Relaxed point defects in As2S3 (Fd-3m)

Each is one defect in a periodic cell, named by the atoms that it adds and removes. Nearby atoms may have rearranged, and its site needn't be the most stable one. Unless it was free, the lattice is the bulk crystal's, which may come from another functional.

As in place of one S atom (As25S35, charge -1), relaxed in r2SCAN+rVV10:
60
Lattice="6.8353 0 6.8353 0 13.6706 0 -6.8353 6.8353 13.6706" pbc="T T T"
S -0.814 1.732 1.696
S 1.721 4.293 1.723
As 0.447 14.056 3.001
As -0.392 6.478 3.761
As 3.771 10.599 3.791
S 1.776 1.763 4.176
S 5.067 0.889 5.094
S -1.68 2.567 5.119
S 0.8 5.14 5.113
S -1.769 7.638 5.122
S 2.601 11.981 5.132
S 1.684 8.574 6.027
As -3.131 6.431 6.446
As -0.363 3.782 6.474
As 3.799 13.34 6.479
As 3.037 7.203 7.19
As 0.348 9.928 7.238
S -1.758 5.113 7.649
S 5.164 11.971 7.633
S 1.678 5.986 8.511
S -0.851 8.542 8.543
S 4.2 8.529 8.581
S 1.709 11.068 8.617
S -2.595 15.386 8.564
S 5.119 5.111 9.401
S -1.649 12.009 9.45
As -3.789 16.796 9.846
As 0.306 7.142 9.87
As 3.01 9.842 9.977
As 3.805 3.717 10.576
As -3.074 10.682 10.578
As -0.199 13.21 10.73
S 1.628 8.47 11.107
S -5.099 15.46 11.095
S 2.572 5.05 11.911
S -1.854 9.36 11.923
S -4.196 12.031 11.991
S -1.61 14.501 11.957
S 0.715 11.785 12.136
S -5.15 8.602 12.807
S 1.742 15.294 12.847
As -3.001 13.389 13.329
As -0.656 10.349 13.552
As -3.689 7.253 13.896
As -6.454 9.949 14.03
As 0.344 16.65 13.976
As 3.078 13.974 14.085
S -1.799 11.979 14.598
As -2.223 8.564 15.332
S 1.657 17.91 15.303
S -5.063 19.749 15.269
S -0.816 15.356 15.404
S 1.704 12.837 15.45
S -1.801 18.799 16.206
As -3.665 9.974 16.7
As 0.386 14.058 16.8
As -0.487 6.589 17.307
S 0.766 18.9 18.668
S -1.684 16.275 18.818
As -0.282 17.523 20.08

As in place of one S atom (As25S35, charge +1), loosely relaxed in r2SCAN+rVV10:
60
Lattice="6.8353 0 6.8353 0 13.6706 0 -6.8353 6.8353 13.6706" pbc="T T T"
S -0.738 1.675 1.614
S 1.711 4.299 1.788
S 1.394 12.508 2.018
As 3.025 3.005 3.048
As 0.18 14.085 3.225
As -0.379 6.512 3.763
As 3.545 10.534 3.965
S 1.683 1.686 4.269
S -1.753 2.632 5.119
S 0.792 5.166 5.138
S -1.727 7.71 5.097
S 2.547 12.096 5.202
S 1.726 8.618 5.939
As -3.106 6.545 6.444
As -0.41 3.827 6.487
As 6.455 10.686 6.476
As 3.81 13.434 6.485
As 3.102 7.256 7.12
As 0.373 9.981 7.147
S -1.774 5.186 7.65
S 5.109 12.045 7.649
S 1.737 6.085 8.469
S -0.794 8.598 8.47
S 4.277 8.611 8.485
S 1.735 11.132 8.52
S -2.63 15.437 8.567
S 5.105 5.162 9.406
S -1.669 12.021 9.377
As 0.384 7.247 9.836
As 3.097 9.948 9.867
As -3.852 16.757 9.911
As -2.982 10.608 10.531
As 3.74 3.822 10.586
As -0.35 13.376 10.596
S 1.75 8.583 11.031
S -5.173 15.365 11.097
S -1.571 9.425 11.826
S 2.551 5.176 11.936
S -4.203 11.891 11.934
S 0.905 12.033 11.904
S -1.72 14.466 12.007
S 1.695 15.385 12.846
As -0.224 10.6 13.199
S -4.557 8.536 13.293
As -3.035 13.214 13.329
As -6.253 9.847 14.026
As 3.07 14.053 14.034
As 0.285 16.677 14.014
S -1.664 11.805 14.458
As -3.489 6.131 14.813
As -2.879 8.542 14.806
S 1.726 12.832 15.367
S -0.86 15.301 15.39
S 1.597 17.903 15.377
S -1.856 18.671 16.257
As 0.355 13.967 16.738
As -0.389 6.472 17.36
S -1.709 7.716 18.642
S 0.788 18.841 18.736
S -1.705 16.313 18.776

As in place of one S atom (As25S35, atomic moments summing to 0.5 μB), relaxed in r2SCAN+rVV10:
60
Lattice="6.8353 0 6.8353 0 13.6706 0 -6.8353 6.8353 13.6706" pbc="T T T"
S -0.795 1.77 1.656
S 1.727 4.318 1.747
As 0.376 14.056 2.996
As 3.061 3.148 3.136
As -0.414 6.492 3.751
S 1.69 1.737 4.232
S 2.571 12.037 5.031
S -1.696 2.574 5.114
S 0.789 5.159 5.105
S -1.789 7.643 5.115
S 1.642 8.603 6.01
As 3.754 13.438 6.335
As -3.145 6.43 6.439
As -0.367 3.79 6.464
As 3.007 7.223 7.147
As 0.302 9.922 7.249
S 5.09 12.09 7.544
S -1.763 5.114 7.638
S 1.681 5.996 8.49
S 4.205 8.548 8.521
S -0.877 8.528 8.564
S 1.687 11.073 8.598
S -2.56 15.373 8.606
S 5.097 5.117 9.398
S -1.693 11.91 9.542
As 0.313 7.131 9.867
As 3.023 9.843 9.933
As -3.769 16.789 9.875
As 3.782 3.719 10.572
As -3.085 10.589 10.726
As -0.313 13.241 10.717
S 1.658 8.467 11.082
S -5.089 15.451 11.12
S 2.55 5.048 11.909
S -1.735 9.352 12.056
S 0.861 11.86 12.054
S -4.213 11.975 12.091
S -1.645 14.421 12.09
S -5.141 8.608 12.789
S 1.778 15.254 12.883
As -0.308 10.482 13.39
As -2.981 13.25 13.476
As -3.791 7.18 13.893
As -6.431 9.989 14.015
As 0.368 16.619 13.982
As 3.118 13.949 14.138
S -1.654 11.821 14.617
S 1.684 17.878 15.31
S -5.136 19.701 15.29
As -2.395 8.567 15.354
S -0.803 15.332 15.415
S 1.734 12.823 15.51
S -1.719 18.873 16.148
As 0.389 14.052 16.834
As -0.332 6.549 17.315
As -3.076 17.522 17.349
S -1.717 7.761 18.625
S -1.727 16.355 18.724
S 0.815 18.878 18.703
As -0.382 17.552 20.075
